Relaxed structures from a DFT study of Ru(acac)3 adsorbed on Ru(0001) precovered with 3.8 NH per nm²

They can include metastable forms and reference structures, such as a clean host or a free molecule. Learned potentials proposed many of the starting structures, and made any amorphous part.

A slab (C15H27N6O6Ru101), relaxed in rev-vdW-DF2 with the first 50 atoms held:
155
Lattice="13.5531 0 0 -6.7765 11.7373 0 0 0 30" pbc="T T F"
Ru 0 1.565 6
Ru 2.711 1.565 6
Ru 5.421 1.565 6
Ru 8.132 1.565 6
Ru 10.842 1.565 6
Ru -1.355 3.912 6
Ru 1.355 3.912 6
Ru 4.066 3.912 6
Ru 6.777 3.912 6
Ru 9.487 3.912 6
Ru -2.711 6.26 6
Ru 0 6.26 6
Ru 2.711 6.26 6
Ru 5.421 6.26 6
Ru 8.132 6.26 6
Ru -4.066 8.607 6
Ru -1.355 8.607 6
Ru 1.355 8.607 6
Ru 4.066 8.607 6
Ru 6.776 8.607 6
Ru -5.421 10.955 6
Ru -2.711 10.955 6
Ru 0 10.955 6
Ru 2.711 10.955 6
Ru 5.421 10.955 6
Ru 1.355 0.782 8.138
Ru 4.066 0.782 8.138
Ru 6.777 0.782 8.138
Ru 9.487 0.782 8.138
Ru 12.198 0.782 8.138
Ru 0 3.13 8.138
Ru 2.711 3.13 8.138
Ru 5.421 3.13 8.138
Ru 8.132 3.13 8.138
Ru 10.843 3.13 8.138
Ru -1.355 5.477 8.138
Ru 1.355 5.477 8.138
Ru 4.066 5.477 8.138
Ru 6.777 5.477 8.138
Ru 9.487 5.477 8.138
Ru -2.711 7.825 8.138
Ru 0 7.825 8.138
Ru 2.711 7.825 8.138
Ru 5.421 7.825 8.138
Ru 8.132 7.825 8.138
Ru -4.066 10.172 8.138
Ru -1.355 10.172 8.138
Ru 1.355 10.172 8.138
Ru 4.066 10.172 8.138
Ru 6.777 10.172 8.138
Ru 0.001 1.575 10.244
Ru 8.12 1.579 10.242
Ru 0.002 10.969 10.244
Ru 2.705 1.559 10.267
Ru 5.434 1.575 10.305
Ru 10.846 1.561 10.29
Ru -1.343 3.914 10.278
Ru 1.346 3.898 10.277
Ru 4.072 3.916 10.271
Ru 6.778 3.906 10.281
Ru 9.479 3.91 10.269
Ru 0.002 6.24 10.253
Ru -2.696 6.26 10.269
Ru 2.718 6.26 10.283
Ru 5.431 6.279 10.295
Ru 8.139 6.277 10.29
Ru -4.065 8.597 10.252
Ru -1.372 8.608 10.252
Ru 1.361 8.609 10.264
Ru 4.055 8.598 10.279
Ru 6.777 8.595 10.262
Ru -5.417 10.957 10.278
Ru -2.711 10.966 10.27
Ru 2.713 10.958 10.293
Ru 5.411 10.962 10.298
Ru 4.016 0.779 12.338
Ru 2.702 3.117 12.345
Ru 10.833 3.181 12.32
Ru 9.497 5.433 12.325
Ru 6.844 5.464 12.338
Ru -0.034 7.793 12.321
Ru 1.392 0.717 12.382
Ru 12.132 0.731 12.425
Ru 9.587 0.771 12.416
Ru -0.016 3.17 12.379
Ru 5.406 3.172 12.439
Ru 8.161 3.203 12.395
Ru -1.345 5.469 12.425
Ru 1.386 5.475 12.37
Ru 4.104 5.486 12.352
Ru -2.691 7.84 12.365
Ru 2.64 7.806 12.416
Ru -1.334 10.192 12.358
Ru 1.327 10.164 12.368
Ru 6.782 10.185 12.375
Ru -4.033 10.257 12.399
Ru 4.031 10.264 12.427
Ru 6.782 0.79 12.463
Ru 5.437 7.821 12.454
Ru 8.138 7.808 12.486
N -0.002 1.561 13.582
N 8.221 1.641 13.625
N 3.982 8.641 13.612
N -3.972 8.659 13.639
N 6.776 8.641 13.687
N -0.017 10.913 13.676
O 1.497 6.593 14.111
O 2.547 3.163 14.437
C 0.188 7.141 14.357
O 4.308 5.418 14.478
H 0.047 1.593 14.608
H 8.29 1.613 14.649
C 3.686 2.447 14.552
C 4.99 3.069 14.621
C 5.278 4.464 14.559
C -0.843 6.074 14.551
H 3.917 8.566 14.636
H 6.943 5.878 14.72
H -3.981 8.698 14.665
H 6.75 8.691 14.713
H 0.025 10.904 14.702
H -1.837 6.502 14.751
H 2.57 0.652 15.038
H 4.342 0.426 15.061
H 5.772 2.439 15.054
C 6.531 4.981 15.225
Ru 2.413 5.097 15.243
C 3.525 1.132 15.283
H 7.32 4.22 15.27
H 1.033 8.917 15.265
H 10.837 4.475 15.445
C -0.599 4.945 15.417
C 0.211 8.205 15.435
H -0.746 8.748 15.416
H -1.635 3.075 15.677
C -1.778 4.142 15.909
O 0.533 4.573 15.872
H 6.25 5.301 16.248
O 2.676 6.803 16.287
H 3.538 1.367 16.364
H 0.343 7.745 16.431
O 3.225 4.01 16.729
H -1.843 4.237 17.005
H 4.277 8.843 17.102
C 3.375 6.91 17.358
C 3.8 4.488 17.775
C 3.598 8.333 17.806
H 2.646 8.884 17.79
H 5.156 2.866 18.128
C 3.918 5.846 18.096
C 4.396 3.441 18.681
H 4.036 8.386 18.81
H 3.616 2.732 18.994
H 4.457 6.098 19.008
H 4.86 3.882 19.571

A slab (C15H27N6O6Ru101), relaxed in rev-vdW-DF2 with the first 50 atoms held:
155
Lattice="13.5531 0 0 -6.7765 11.7373 0 0 0 30" pbc="T T F"
Ru 0 1.565 6
Ru 2.711 1.565 6
Ru 5.421 1.565 6
Ru 8.132 1.565 6
Ru 10.842 1.565 6
Ru -1.355 3.912 6
Ru 1.355 3.912 6
Ru 4.066 3.912 6
Ru 6.777 3.912 6
Ru 9.487 3.912 6
Ru -2.711 6.26 6
Ru 0 6.26 6
Ru 2.711 6.26 6
Ru 5.421 6.26 6
Ru 8.132 6.26 6
Ru -4.066 8.607 6
Ru -1.355 8.607 6
Ru 1.355 8.607 6
Ru 4.066 8.607 6
Ru 6.776 8.607 6
Ru -5.421 10.955 6
Ru -2.711 10.955 6
Ru 0 10.955 6
Ru 2.711 10.955 6
Ru 5.421 10.955 6
Ru 1.355 0.782 8.138
Ru 4.066 0.782 8.138
Ru 6.777 0.782 8.138
Ru 9.487 0.782 8.138
Ru 12.198 0.782 8.138
Ru 0 3.13 8.138
Ru 2.711 3.13 8.138
Ru 5.421 3.13 8.138
Ru 8.132 3.13 8.138
Ru 10.843 3.13 8.138
Ru -1.355 5.477 8.138
Ru 1.355 5.477 8.138
Ru 4.066 5.477 8.138
Ru 6.777 5.477 8.138
Ru 9.487 5.477 8.138
Ru -2.711 7.825 8.138
Ru 0 7.825 8.138
Ru 2.711 7.825 8.138
Ru 5.421 7.825 8.138
Ru 8.132 7.825 8.138
Ru -4.066 10.172 8.138
Ru -1.355 10.172 8.138
Ru 1.355 10.172 8.138
Ru 4.066 10.172 8.138
Ru 6.777 10.172 8.138
Ru 0.01 1.587 10.227
Ru 8.114 1.579 10.249
Ru 9.486 3.91 10.237
Ru -4.06 8.604 10.24
Ru 0.006 10.963 10.24
Ru 2.706 1.557 10.271
Ru 5.427 1.571 10.283
Ru 10.858 1.568 10.272
Ru -1.348 3.909 10.273
Ru 1.349 3.904 10.279
Ru 4.078 3.903 10.28
Ru 6.785 3.906 10.279
Ru 0.006 6.248 10.256
Ru -2.703 6.274 10.283
Ru 2.719 6.262 10.293
Ru 5.422 6.276 10.282
Ru 8.145 6.269 10.294
Ru -1.379 8.606 10.252
Ru 1.366 8.615 10.269
Ru 4.059 8.593 10.251
Ru 6.774 8.592 10.284
Ru 2.717 10.939 10.274
Ru -5.412 10.959 10.276
Ru -2.715 10.959 10.287
Ru 5.405 10.958 10.304
Ru 4.013 0.774 12.339
Ru 4.104 5.464 12.346
Ru 6.792 5.527 12.327
Ru -0.031 7.804 12.327
Ru 6.808 10.157 12.318
Ru 1.381 0.73 12.381
Ru 9.554 0.749 12.365
Ru 6.807 0.836 12.392
Ru -0.038 3.145 12.379
Ru 2.699 3.117 12.365
Ru 8.106 3.069 12.393
Ru 10.817 3.168 12.361
Ru -1.299 5.487 12.415
Ru 1.386 5.488 12.361
Ru 9.496 5.465 12.371
Ru -2.705 7.833 12.386
Ru 2.658 7.811 12.432
Ru 5.507 7.81 12.402
Ru 8.053 7.783 12.413
Ru -1.34 10.195 12.362
Ru 1.293 10.2 12.367
Ru -4.069 10.267 12.405
Ru 12.138 0.757 12.48
Ru 5.441 3.152 12.467
Ru 4.054 10.232 12.482
N 0.035 1.575 13.626
N 9.451 3.905 13.643
N -4.109 8.64 13.592
N 4.094 8.568 13.61
N -0.028 11.008 13.662
N 10.787 0.033 13.796
O 1.543 6.614 14.106
C 0.229 7.163 14.353
O 2.515 3.207 14.451
C 5.291 4.402 14.547
O 4.345 5.389 14.454
C 3.626 2.445 14.551
C 4.953 3.019 14.624
C -0.792 6.086 14.568
H 4.029 8.451 14.631
H -4.126 8.65 14.617
H 0.099 1.627 14.651
H 9.441 3.885 14.668
H 7.012 5.749 14.729
H -1.792 6.511 14.743
H -0.02 11.017 14.688
H 10.791 0.037 14.822
H 4.205 0.397 15.049
H 2.446 0.694 15.053
H 5.709 2.367 15.073
C 6.542 4.884 15.24
H 1.07 8.955 15.234
C 3.422 1.137 15.284
H 7.282 4.078 15.326
Ru 2.464 5.138 15.266
H -1.854 3.329 15.359
C 0.262 8.232 15.426
H -0.701 8.765 15.426
C -0.536 5.013 15.498
C -1.695 4.2 16.02
O 0.602 4.67 15.96
H -2.623 4.789 16.032
H 6.248 5.239 16.247
O 2.779 6.852 16.278
H 3.465 1.369 16.365
H 0.422 7.778 16.421
O 3.261 4.033 16.741
H -1.464 3.837 17.031
H 4.48 8.81 17.147
C 3.452 6.94 17.367
H 2.808 8.958 17.72
C 3.804 4.505 17.807
C 3.724 8.356 17.809
C 3.936 5.862 18.128
H 5.103 2.848 18.212
C 4.346 3.45 18.738
H 4.096 8.403 18.84
H 3.536 2.766 19.035
H 4.451 6.104 19.056
H 4.796 3.885 19.637

A slab (C15H27N6O6Ru101), relaxed in rev-vdW-DF2 with the first 50 atoms held:
155
Lattice="13.5531 0 0 -6.7765 11.7373 0 0 0 30" pbc="T T F"
Ru 0 1.565 6
Ru 2.711 1.565 6
Ru 5.421 1.565 6
Ru 8.132 1.565 6
Ru 10.842 1.565 6
Ru -1.355 3.912 6
Ru 1.355 3.912 6
Ru 4.066 3.912 6
Ru 6.777 3.912 6
Ru 9.487 3.912 6
Ru -2.711 6.26 6
Ru 0 6.26 6
Ru 2.711 6.26 6
Ru 5.421 6.26 6
Ru 8.132 6.26 6
Ru -4.066 8.607 6
Ru -1.355 8.607 6
Ru 1.355 8.607 6
Ru 4.066 8.607 6
Ru 6.776 8.607 6
Ru -5.421 10.955 6
Ru -2.711 10.955 6
Ru 0 10.955 6
Ru 2.711 10.955 6
Ru 5.421 10.955 6
Ru 1.355 0.782 8.138
Ru 4.066 0.782 8.138
Ru 6.777 0.782 8.138
Ru 9.487 0.782 8.138
Ru 12.198 0.782 8.138
Ru 0 3.13 8.138
Ru 2.711 3.13 8.138
Ru 5.421 3.13 8.138
Ru 8.132 3.13 8.138
Ru 10.843 3.13 8.138
Ru -1.355 5.477 8.138
Ru 1.355 5.477 8.138
Ru 4.066 5.477 8.138
Ru 6.777 5.477 8.138
Ru 9.487 5.477 8.138
Ru -2.711 7.825 8.138
Ru 0 7.825 8.138
Ru 2.711 7.825 8.138
Ru 5.421 7.825 8.138
Ru 8.132 7.825 8.138
Ru -4.066 10.172 8.138
Ru -1.355 10.172 8.138
Ru 1.355 10.172 8.138
Ru 4.066 10.172 8.138
Ru 6.777 10.172 8.138
Ru -0.011 1.579 10.244
Ru 9.489 3.914 10.238
Ru -4.059 8.604 10.239
Ru 0.003 10.958 10.241
Ru 2.712 1.563 10.266
Ru 5.431 1.572 10.285
Ru 8.117 1.577 10.27
Ru 10.863 1.561 10.291
Ru -1.358 3.915 10.266
Ru 1.351 3.9 10.275
Ru 4.078 3.904 10.28
Ru 6.786 3.901 10.28
Ru 0.005 6.249 10.251
Ru -2.704 6.271 10.284
Ru 2.723 6.261 10.289
Ru 5.417 6.268 10.276
Ru 8.148 6.268 10.296
Ru -1.377 8.61 10.253
Ru 1.357 8.62 10.263
Ru 4.054 8.616 10.271
Ru 6.781 8.601 10.287
Ru 2.726 10.936 10.296
Ru -5.414 10.951 10.278
Ru -2.71 10.956 10.29
Ru 5.412 10.953 10.268
Ru 4.015 0.765 12.337
Ru 9.514 0.769 12.32
Ru 1.386 5.485 12.349
Ru 4.104 5.463 12.347
Ru 6.799 5.529 12.324
Ru -0.032 7.8 12.325
Ru 1.409 0.75 12.379
Ru 6.809 0.846 12.399
Ru 2.699 3.121 12.359
Ru 8.1 3.065 12.399
Ru 10.841 3.127 12.368
Ru -0.026 3.157 12.364
Ru -1.299 5.49 12.411
Ru 9.504 5.468 12.379
Ru -2.704 7.833 12.386
Ru 2.641 7.794 12.424
Ru 5.513 7.776 12.402
Ru 8.06 7.794 12.415
Ru -1.338 10.186 12.372
Ru 1.344 10.197 12.377
Ru 6.773 10.178 12.367
Ru -4.078 10.256 12.406
Ru 12.178 0.819 12.512
Ru 5.446 3.149 12.468
Ru 4.019 10.169 12.514
N 0.091 1.638 13.639
N 9.463 3.883 13.629
N 4.072 8.486 13.615
N -4.097 8.633 13.604
N -0.001 11.011 13.646
N 5.443 10.939 13.685
O 1.549 6.605 14.099
C 0.235 7.154 14.347
O 2.54 3.203 14.453
C 5.313 4.406 14.547
O 4.365 5.391 14.455
C 3.651 2.448 14.564
C 4.976 3.022 14.63
C -0.783 6.075 14.565
H 4.01 8.357 14.636
H -4.115 8.644 14.629
H 0.164 1.684 14.663
H 9.462 3.849 14.654
H 7.029 5.757 14.742
H -1.784 6.497 14.743
H 5.471 10.925 14.711
H 0.022 11.021 14.672
H 4.24 0.404 15.061
H 2.478 0.688 15.053
H 5.734 2.374 15.079
C 6.56 4.888 15.246
H 1.077 8.947 15.226
C 3.45 1.137 15.291
H 7.303 4.084 15.331
Ru 2.484 5.138 15.267
H -1.818 3.301 15.365
C 0.271 8.224 15.421
H -0.693 8.756 15.424
C -0.52 5.003 15.494
C -1.673 4.182 16.016
O 0.62 4.668 15.957
H -2.607 4.762 16.015
H 6.261 5.234 16.255
O 2.801 6.859 16.265
H 3.484 1.369 16.373
H 0.434 7.769 16.415
O 3.282 4.037 16.743
H -1.446 3.834 17.032
H 4.544 8.797 17.134
C 3.477 6.95 17.353
H 2.86 8.985 17.661
C 3.821 4.515 17.809
C 3.761 8.367 17.783
C 3.954 5.875 18.12
H 5.106 2.85 18.227
C 4.357 3.466 18.749
H 4.109 8.422 18.821
H 4.469 6.122 19.048
H 3.542 2.794 19.059
H 4.816 3.908 19.642

A slab (C15H27N6O6Ru101), relaxed in rev-vdW-DF2 with the first 50 atoms held:
155
Lattice="13.5531 0 0 -6.7765 11.7373 0 0 0 30" pbc="T T F"
Ru 0 1.565 6
Ru 2.711 1.565 6
Ru 5.421 1.565 6
Ru 8.132 1.565 6
Ru 10.842 1.565 6
Ru -1.355 3.912 6
Ru 1.355 3.912 6
Ru 4.066 3.912 6
Ru 6.777 3.912 6
Ru 9.487 3.912 6
Ru -2.711 6.26 6
Ru 0 6.26 6
Ru 2.711 6.26 6
Ru 5.421 6.26 6
Ru 8.132 6.26 6
Ru -4.066 8.607 6
Ru -1.355 8.607 6
Ru 1.355 8.607 6
Ru 4.066 8.607 6
Ru 6.776 8.607 6
Ru -5.421 10.955 6
Ru -2.711 10.955 6
Ru 0 10.955 6
Ru 2.711 10.955 6
Ru 5.421 10.955 6
Ru 1.355 0.782 8.138
Ru 4.066 0.782 8.138
Ru 6.777 0.782 8.138
Ru 9.487 0.782 8.138
Ru 12.198 0.782 8.138
Ru 0 3.13 8.138
Ru 2.711 3.13 8.138
Ru 5.421 3.13 8.138
Ru 8.132 3.13 8.138
Ru 10.843 3.13 8.138
Ru -1.355 5.477 8.138
Ru 1.355 5.477 8.138
Ru 4.066 5.477 8.138
Ru 6.777 5.477 8.138
Ru 9.487 5.477 8.138
Ru -2.711 7.825 8.138
Ru 0 7.825 8.138
Ru 2.711 7.825 8.138
Ru 5.421 7.825 8.138
Ru 8.132 7.825 8.138
Ru -4.066 10.172 8.138
Ru -1.355 10.172 8.138
Ru 1.355 10.172 8.138
Ru 4.066 10.172 8.138
Ru 6.777 10.172 8.138
Ru 0.006 1.565 10.247
Ru 2.723 1.567 10.257
Ru 5.412 1.553 10.265
Ru 8.146 1.57 10.276
Ru 10.842 1.566 10.285
Ru -1.352 3.911 10.263
Ru 1.345 3.906 10.297
Ru 4.073 3.918 10.256
Ru 6.776 3.914 10.28
Ru 9.482 3.899 10.275
Ru -2.695 6.247 10.275
Ru 0.006 6.263 10.259
Ru 2.712 6.26 10.265
Ru 5.421 6.251 10.271
Ru 8.134 6.27 10.268
Ru -4.059 8.609 10.268
Ru -1.338 8.606 10.278
Ru 1.353 8.619 10.267
Ru 4.061 8.611 10.286
Ru 6.77 8.606 10.251
Ru 0.018 10.939 10.306
Ru -5.405 10.955 10.279
Ru -2.706 10.954 10.258
Ru 2.709 10.956 10.252
Ru 5.419 10.956 10.272
Ru 6.786 0.779 12.318
Ru 2.731 3.142 12.328
Ru 6.767 5.545 12.344
Ru 9.489 5.518 12.33
Ru 5.373 7.86 12.329
Ru 8.135 7.898 12.346
Ru 6.754 10.141 12.313
Ru 1.363 0.782 12.37
Ru 4.04 0.813 12.373
Ru 12.213 0.75 12.386
Ru 9.516 0.871 12.4
Ru 5.419 3.073 12.401
Ru 8.13 3.126 12.384
Ru 10.775 3.096 12.39
Ru 1.44 5.407 12.405
Ru -1.348 5.481 12.433
Ru 4.081 5.455 12.424
Ru -2.741 7.765 12.383
Ru 2.793 7.786 12.404
Ru -4.055 10.168 12.401
Ru -1.33 10.157 12.386
Ru 4.159 10.18 12.405
Ru 0.021 3.089 12.496
Ru -0.01 7.848 12.488
Ru 1.343 10.18 12.485
N -1.46 3.889 13.64
N 0.065 6.216 13.634
N -2.666 10.994 13.636
N 2.791 11.042 13.618
N 0.035 1.452 13.688
N 1.431 8.58 13.664
O 6.238 5.877 14.317
O 9.602 5.937 14.305
C 5.006 5.194 14.428
C -3.526 7.297 14.378
C -4.688 8.248 14.426
C 6.306 2.887 14.47
O 7.621 3.332 14.454
C 5.138 3.725 14.512
H -4.34 9.306 14.452
H 6.841 0.755 14.584
H 2.836 11.042 14.644
H 0.013 1.441 14.714
H -1.53 3.905 14.667
H 0.114 6.177 14.66
H 1.465 8.547 14.69
H -2.688 10.994 14.664
H 4.256 3.233 14.938
C 6.241 1.526 15.126
H 5.208 1.165 15.207
H 3.958 6.913 15.213
Ru 7.934 5.204 15.284
H 7.244 10.169 15.271
H 3.114 5.364 15.468
C 4.1 5.851 15.46
H -1.747 6.693 15.454
C -2.534 7.456 15.521
C 7.887 8.109 15.482
H -2.066 8.451 15.493
H 5.985 9.025 15.826
C 7.051 9.288 15.901
H 6.704 1.595 16.128
O 7.738 7.044 16.156
O 9.495 4.41 16.303
H 4.565 5.768 16.458
H -3.055 7.324 16.489
O 6.639 4.587 16.698
H 11.004 2.252 16.866
H 7.264 9.528 16.955
C 9.388 3.587 17.276
C 10.684 2.927 17.677
C 6.935 3.817 17.686
H -2.085 3.688 17.801
H 4.949 3.066 17.981
C 8.199 3.281 17.963
H 10.588 2.347 18.602
C 5.765 3.498 18.581
H 8.276 2.609 18.816
H 5.38 4.427 19.028
H 6.035 2.801 19.382

A slab (C15H27N6O6Ru101, net moment 1 μB), relaxed in rev-vdW-DF2 with the first 50 atoms held:
155
Lattice="13.5531 0 0 -6.7765 11.7373 0 0 0 30" pbc="T T F"
Ru 0 1.565 6
Ru 2.711 1.565 6
Ru 5.421 1.565 6
Ru 8.132 1.565 6
Ru 10.842 1.565 6
Ru -1.355 3.912 6
Ru 1.355 3.912 6
Ru 4.066 3.912 6
Ru 6.777 3.912 6
Ru 9.487 3.912 6
Ru -2.711 6.26 6
Ru 0 6.26 6
Ru 2.711 6.26 6
Ru 5.421 6.26 6
Ru 8.132 6.26 6
Ru -4.066 8.607 6
Ru -1.355 8.607 6
Ru 1.355 8.607 6
Ru 4.066 8.607 6
Ru 6.776 8.607 6
Ru -5.421 10.955 6
Ru -2.711 10.955 6
Ru 0 10.955 6
Ru 2.711 10.955 6
Ru 5.421 10.955 6
Ru 1.355 0.782 8.138
Ru 4.066 0.782 8.138
Ru 6.777 0.782 8.138
Ru 9.487 0.782 8.138
Ru 12.198 0.782 8.138
Ru 0 3.13 8.138
Ru 2.711 3.13 8.138
Ru 5.421 3.13 8.138
Ru 8.132 3.13 8.138
Ru 10.843 3.13 8.138
Ru -1.355 5.477 8.138
Ru 1.355 5.477 8.138
Ru 4.066 5.477 8.138
Ru 6.777 5.477 8.138
Ru 9.487 5.477 8.138
Ru -2.711 7.825 8.138
Ru 0 7.825 8.138
Ru 2.711 7.825 8.138
Ru 5.421 7.825 8.138
Ru 8.132 7.825 8.138
Ru -4.066 10.172 8.138
Ru -1.355 10.172 8.138
Ru 1.355 10.172 8.138
Ru 4.066 10.172 8.138
Ru 6.777 10.172 8.138
Ru 4.065 3.911 10.226
Ru 9.488 3.915 10.23
Ru 0.003 6.258 10.247
Ru -2.711 10.957 10.247
Ru -0.009 1.558 10.262
Ru 2.732 1.577 10.29
Ru 5.407 1.576 10.289
Ru 8.143 1.583 10.282
Ru 10.846 1.568 10.3
Ru -1.368 3.91 10.279
Ru 1.374 3.917 10.287
Ru 6.777 3.906 10.3
Ru -2.711 6.236 10.291
Ru 2.714 6.238 10.293
Ru 5.409 6.249 10.279
Ru 8.151 6.255 10.28
Ru -4.072 8.622 10.269
Ru -1.343 8.616 10.293
Ru 1.347 8.611 10.281
Ru 4.075 8.631 10.281
Ru 6.783 8.614 10.27
Ru -5.422 10.94 10.297
Ru 0 10.937 10.296
Ru 2.721 10.946 10.261
Ru 5.418 10.94 10.251
Ru 1.368 0.845 12.324
Ru 6.78 0.847 12.33
Ru 0.005 3.07 12.332
Ru 6.781 5.527 12.323
Ru -2.758 7.787 12.322
Ru 2.775 7.809 12.329
Ru 5.414 7.772 12.335
Ru 8.139 7.824 12.343
Ru 4.067 0.775 12.396
Ru 9.46 0.787 12.383
Ru 12.227 0.879 12.417
Ru 2.648 3.103 12.416
Ru 5.494 3.087 12.42
Ru 8.06 3.082 12.421
Ru 10.91 3.098 12.417
Ru -1.355 5.471 12.391
Ru 1.363 5.478 12.392
Ru 4.062 5.58 12.421
Ru 9.497 5.559 12.418
Ru 0.001 7.906 12.416
Ru -4.136 10.127 12.415
Ru -1.285 10.126 12.424
Ru 1.284 10.131 12.419
Ru 6.853 10.133 12.415
Ru 4.065 10.141 12.48
N 4.076 3.936 13.574
N 9.478 3.919 13.58
N 0 6.3 13.621
N -2.713 10.898 13.602
N 2.62 10.96 13.648
N 5.517 10.993 13.611
H 9.485 3.919 14.606
H 4.071 3.978 14.601
H 0.004 6.316 14.647
H -2.719 10.9 14.633
H 5.534 11.031 14.637
H 2.6 10.981 14.675
H -4.347 8.251 15.064
H 6.923 0.164 15.16
H 4.325 1.826 15.348
H 2.062 2.375 15.376
H 6.717 1.901 15.46
H -2.883 7.421 15.609
H 1.063 0.978 15.843
C -3.911 7.68 15.906
C 6.749 0.919 15.951
H 9.05 6.764 16.03
C 4.256 1.167 16.215
C 1.795 1.716 16.213
C 5.465 0.593 16.663
H 7.592 0.869 16.654
C 2.985 0.995 16.784
H 1.298 2.299 17.003
C -3.9 8.533 17.14
O -3.014 9.468 17.14
O -1.198 11.511 17.641
O 2.716 0.247 17.798
H 8.028 7.465 17.998
C 8.718 8.291 18.162
Ru -2.75 10.744 18.658
C -4.98 9.003 19.362
O -1.502 9.416 19.484
O -4.253 9.996 19.739
H 6.913 7.756 19.996
O 4.325 0.347 20.125
C 7.493 8.62 20.339
H 0.712 8.246 20.36
H 6.816 9.474 20.489
C -0.96 9.549 20.644
H -0.722 7.457 21.03
C -0.118 8.376 21.07
C 4.99 0.115 21.195
H 7.944 8.391 21.316
C -1.085 10.666 21.482
H 5.413 2.152 21.699
H 0.288 8.502 22.08
C 5.003 1.253 22.182
H -0.558 10.627 22.433
H 3.971 1.489 22.481
H 5.595 1.021 23.074
